Relaxed surfaces of Hf3N4Nb2Ge2 (P-6m2)

Miller indices refer to the conventional cell with roughly a = 3.1 Å, c = 16.9 Å. A slab's termination, or an adsorbate's site, needn't be the most stable one. Unless it was free, the lattice is the bulk crystal's, which may come from another functional.

A (0001) slab (2 Ge, 3 Hf, 4 N and 2 Nb atoms), relaxed in r2SCAN:
11
Lattice="3.1681 0 0 -1.584 2.7436 0 0 0 29.3858" pbc="T T F"
Ge 0 0 7.158
Nb 0 1.829 9.461
N 0 0 10.764
Hf 1.584 0.915 12.011
N 0 1.829 13.276
Hf 0 0 14.693
N 0 1.829 16.11
Hf 1.584 0.915 17.375
N 0 0 18.622
Nb 0 1.829 19.925
Ge 0 0 22.228
